Relaxed structures: Ti6Ga2C

In Ti6Ga2C, every Ga atom was replaced by Al, Si or Zn. Each began in the structure of Ti6Ga2C, and the atoms and the lattice relaxed within its symmetry.

Ti6Ga2C (P4/mmm), relaxed in optPBE-vdW (VASP):
{"group": "P4/mmm", "cell": {"a": 4.153, "c": 8.001}, "sites": [["C", "1a", 0, 0, 0], ["Ga", "2h", 0.5, 0.5, 0.2509], ["Ti", "2e", 0, 0.5, 0.5], ["Ti", "2f", 0, 0.5, 0], ["Ti", "2g", 0, 0, 0.2658]]}

Ti6Ga2C (P4/mmm), relaxed in HISS (our DFT code):
{"group": "P4/mmm", "cell": {"a": 4.096, "c": 7.981}, "sites": [["C", "1a", 0, 0, 0], ["Ga", "2h", 0.5, 0.5, 0.2502], ["Ti", "2e", 0, 0.5, 0.5], ["Ti", "2f", 0, 0.5, 0], ["Ti", "2g", 0, 0, 0.2645]]}

Ti6Ga2C (P4/mmm), relaxed in HSE06 (our DFT code):
{"group": "P4/mmm", "cell": {"a": 4.113, "c": 7.987}, "sites": [["C", "1a", 0, 0, 0], ["Ga", "2h", 0.5, 0.5, 0.2505], ["Ti", "2e", 0, 0.5, 0.5], ["Ti", "2f", 0, 0.5, 0], ["Ti", "2g", 0, 0, 0.2645]]}

Ti6Al2C (P4/mmm), relaxed in PBEsol (our DFT code):
{"group": "P4/mmm", "cell": {"a": 4.12, "c": 7.989}, "sites": [["Al", "2h", 0.5, 0.5, 0.2523], ["C", "1a", 0, 0, 0], ["Ti", "2e", 0, 0.5, 0.5], ["Ti", "2f", 0, 0.5, 0], ["Ti", "2g", 0, 0, 0.2634]]}

Ti6Al2C (P4/mmm), relaxed in optPBE-vdW (VASP):
{"group": "P4/mmm", "cell": {"a": 4.168, "c": 8.086}, "sites": [["Al", "2h", 0.5, 0.5, 0.2523], ["C", "1a", 0, 0, 0], ["Ti", "2e", 0, 0.5, 0.5], ["Ti", "2f", 0, 0.5, 0], ["Ti", "2g", 0, 0, 0.264]]}

Ti6Al2C (P4/mmm), relaxed in HISS (our DFT code):
{"group": "P4/mmm", "cell": {"a": 4.116, "c": 8.052}, "sites": [["Al", "2h", 0.5, 0.5, 0.2517], ["C", "1a", 0, 0, 0], ["Ti", "2e", 0, 0.5, 0.5], ["Ti", "2f", 0, 0.5, 0], ["Ti", "2g", 0, 0, 0.2625]]}

Ti6Al2C (P4/mmm), relaxed in HSE06 (our DFT code):
{"group": "P4/mmm", "cell": {"a": 4.129, "c": 8.06}, "sites": [["Al", "2h", 0.5, 0.5, 0.2521], ["C", "1a", 0, 0, 0], ["Ti", "2e", 0, 0.5, 0.5], ["Ti", "2f", 0, 0.5, 0], ["Ti", "2g", 0, 0, 0.2627]]}

Ti6Si2C (P4/mmm), unstable to distortion according to a learned potential, relaxed in PBEsol (our DFT code):
{"group": "P4/mmm", "cell": {"a": 4.101, "c": 7.652}, "sites": [["C", "1a", 0, 0, 0], ["Si", "2h", 0.5, 0.5, 0.2603], ["Ti", "2e", 0, 0.5, 0.5], ["Ti", "2f", 0, 0.5, 0], ["Ti", "2g", 0, 0, 0.2688]]}

Ti6Si2C (P4/mmm), unstable to distortion according to a learned potential, relaxed in optPBE-vdW (VASP):
{"group": "P4/mmm", "cell": {"a": 4.152, "c": 7.763}, "sites": [["C", "1a", 0, 0, 0], ["Si", "2h", 0.5, 0.5, 0.2602], ["Ti", "2e", 0, 0.5, 0.5], ["Ti", "2f", 0, 0.5, 0], ["Ti", "2g", 0, 0, 0.2691]]}

Ti6Si2C (P4/mmm), unstable to distortion according to a learned potential, relaxed in HISS (our DFT code):
{"group": "P4/mmm", "cell": {"a": 4.063, "c": 7.846}, "sites": [["C", "1a", 0, 0, 0], ["Si", "2h", 0.5, 0.5, 0.2611], ["Ti", "2e", 0, 0.5, 0.5], ["Ti", "2f", 0, 0.5, 0], ["Ti", "2g", 0, 0, 0.2635]]}

Ti6Si2C (P4/mmm), unstable to distortion according to a learned potential, relaxed in HSE06 (our DFT code):
{"group": "P4/mmm", "cell": {"a": 4.094, "c": 7.788}, "sites": [["C", "1a", 0, 0, 0], ["Si", "2h", 0.5, 0.5, 0.2616], ["Ti", "2e", 0, 0.5, 0.5], ["Ti", "2f", 0, 0.5, 0], ["Ti", "2g", 0, 0, 0.2658]]}

Ti6Zn2C (P4/mmm), relaxed in PBEsol (our DFT code):
{"group": "P4/mmm", "cell": {"a": 4.086, "c": 7.948}, "sites": [["C", "1a", 0, 0, 0], ["Ti", "2e", 0, 0.5, 0.5], ["Ti", "2f", 0, 0.5, 0], ["Ti", "2g", 0, 0, 0.2609], ["Zn", "2h", 0.5, 0.5, 0.2481]]}

Ti6Zn2C (P4/mmm), relaxed in optPBE-vdW (VASP):
{"group": "P4/mmm", "cell": {"a": 4.143, "c": 8.062}, "sites": [["C", "1a", 0, 0, 0], ["Ti", "2e", 0, 0.5, 0.5], ["Ti", "2f", 0, 0.5, 0], ["Ti", "2g", 0, 0, 0.2613], ["Zn", "2h", 0.5, 0.5, 0.248]]}

Ti6Zn2C (P4/mmm), relaxed in HISS (our DFT code):
{"group": "P4/mmm", "cell": {"a": 4.094, "c": 8.024}, "sites": [["C", "1a", 0, 0, 0], ["Ti", "2e", 0, 0.5, 0.5], ["Ti", "2f", 0, 0.5, 0], ["Ti", "2g", 0, 0, 0.2599], ["Zn", "2h", 0.5, 0.5, 0.247]]}

Ti6Zn2C (P4/mmm), relaxed in HSE06 (our DFT code):
{"group": "P4/mmm", "cell": {"a": 4.108, "c": 8.041}, "sites": [["C", "1a", 0, 0, 0], ["Ti", "2e", 0, 0.5, 0.5], ["Ti", "2f", 0, 0.5, 0], ["Ti", "2g", 0, 0, 0.2597], ["Zn", "2h", 0.5, 0.5, 0.2473]]}

Ti6Al2C (P4/mmm), held on the lattice of Ti6Ga2C, relaxed in r2SCAN (our DFT code):
{"group": "P4/mmm", "cell": {"a": 4.128, "c": 7.973}, "sites": [["Al", "2h", 0.5, 0.5, 0.2529], ["C", "1a", 0, 0, 0], ["Ti", "2e", 0, 0.5, 0.5], ["Ti", "2f", 0, 0.5, 0], ["Ti", "2g", 0, 0, 0.2643]]}

Ti6Al2C (P4/mmm), held on the lattice of Ti6Ga2C, relaxed in PBEsol (our DFT code):
{"group": "P4/mmm", "cell": {"a": 4.099, "c": 7.891}, "sites": [["Al", "2h", 0.5, 0.5, 0.2521], ["C", "1a", 0, 0, 0], ["Ti", "2e", 0, 0.5, 0.5], ["Ti", "2f", 0, 0.5, 0], ["Ti", "2g", 0, 0, 0.2649]]}

Ti6Al2C (P4/mmm), held on the lattice of Ti6Ga2C, relaxed in optPBE-vdW (VASP):
{"group": "P4/mmm", "cell": {"a": 4.153, "c": 8.003}, "sites": [["Al", "2h", 0.5, 0.5, 0.2522], ["C", "1a", 0, 0, 0], ["Ti", "2e", 0, 0.5, 0.5], ["Ti", "2f", 0, 0.5, 0], ["Ti", "2g", 0, 0, 0.2652]]}

Ti6Al2C (P4/mmm), held on the lattice of Ti6Ga2C, relaxed in HISS (our DFT code):
{"group": "P4/mmm", "cell": {"a": 4.097, "c": 7.981}, "sites": [["Al", "2h", 0.5, 0.5, 0.2517], ["C", "1a", 0, 0, 0], ["Ti", "2e", 0, 0.5, 0.5], ["Ti", "2f", 0, 0.5, 0], ["Ti", "2g", 0, 0, 0.2634]]}

Ti6Al2C (P4/mmm), held on the lattice of Ti6Ga2C, relaxed in HSE06 (our DFT code):
{"group": "P4/mmm", "cell": {"a": 4.113, "c": 7.987}, "sites": [["Al", "2h", 0.5, 0.5, 0.252], ["C", "1a", 0, 0, 0], ["Ti", "2e", 0, 0.5, 0.5], ["Ti", "2f", 0, 0.5, 0], ["Ti", "2g", 0, 0, 0.2636]]}
